Relaxed crystal structures

I3Br (P-1), relaxed in r2SCAN+rVV10:
{"group": "P-1", "cell": {"a": 6.13, "b": 6.043, "c": 10.413, "alpha": 63.82, "beta": 80.81, "gamma": 77.42}, "sites": [["I", "2i", 0.1147, 0.2866, 0.1958], ["I", "2i", 0.2876, 0.232, 0.5851], ["I", "2i", 0.3842, 0.5155, 0.2736], ["Br", "2i", 0.1933, -0.0311, 0.8662]]}

Hg2I3Br (Cm), relaxed in r2SCAN+rVV10:
{"group": "Cm", "cell": {"a": 7.325, "b": 4.578, "c": 13.411, "beta": 90.21}, "sites": [["Hg", "2a", 0, 0, 0], ["Hg", "2a", 0.3127, 0, 0.5151], ["I", "2a", 0.0494, 0, 0.3797], ["I", "2a", 0.2646, 0, 0.8645], ["I", "2a", 0.7421, 0, 0.1397], ["Br", "2a", 0.5697, 0, 0.6376]]}

CdIBr (R3m), relaxed in r2SCAN+rVV10:
{"group": "R3m", "cell": {"a": 4.128, "c": 39.396}, "sites": [["Cd", "3a", 0, 0, 0], ["Cd", "3a", 0, 0, 0.5003], ["I", "3a", 0, 0, 0.1225], ["I", "3a", 0, 0, 0.2888], ["Br", "3a", 0, 0, 0.7052], ["Br", "3a", 0, 0, 0.8722]]}

K3I2Br (P-3m1), relaxed in r2SCAN+rVV10:
{"group": "P-3m1", "cell": {"a": 4.842, "c": 11.87}, "sites": [["K", "1a", 0, 0, 0], ["K", "2d", "1/3", "2/3", 0.3495], ["I", "2d", "1/3", "2/3", 0.8252], ["Br", "1b", 0, 0, 0.5]]}

SrIBr (Pnma), relaxed in r2SCAN+rVV10:
{"group": "Pnma", "cell": {"a": 8.056, "b": 5.047, "c": 10.905}, "sites": [["Sr", "4c", 0.2232, 0.25, 0.0765], ["I", "4c", 0.1359, 0.25, 0.3877], ["Br", "4c", 0.4804, 0.25, 0.6386]]}
